Relaxed structures from a DFT study of gaseous RhF(CO)2; name: dicarbonylfluororhodium

They can include metastable forms and fragments. An ion may have rearranged or come apart. Learned potentials proposed many of the starting structures.

The neutral form of RhF(CO)2 (2 C, 1 F, 2 O and 1 Rh atoms, singlet), relaxed in ωB97X-D3(BJ):
6
pbc="F F F"
Rh -0.055 0.458 -0.783
F 1.083 1.561 -1.835
C 0.976 -0.001 0.639
O 1.621 -0.287 1.528
C -1.397 -0.556 -0.007
O -2.228 -1.175 0.459

The cation of RhF(CO)2 (2 C, 1 F, 2 O and 1 Rh atoms, charge +1, doublet), relaxed in ωB97X-D3(BJ):
6
pbc="F F F"
Rh -0.356 -0.18 0.841
F 0.122 -1.438 2.111
C 0.974 -0.673 -0.422
O 1.771 -0.999 -1.132
C -1.054 1.245 -0.366
O -1.456 2.046 -1.033

The anion of RhF(CO)2 (2 C, 1 F, 2 O and 1 Rh atoms, charge -1, doublet), relaxed in ωB97X-D3(BJ):
6
pbc="F F F"
Rh 0.135 0.304 -0.775
F 0.949 1.161 -2.432
C 1.028 0.17 0.828
O 1.371 -0.034 1.917
C -1.326 -0.529 -0.071
O -2.157 -1.072 0.533
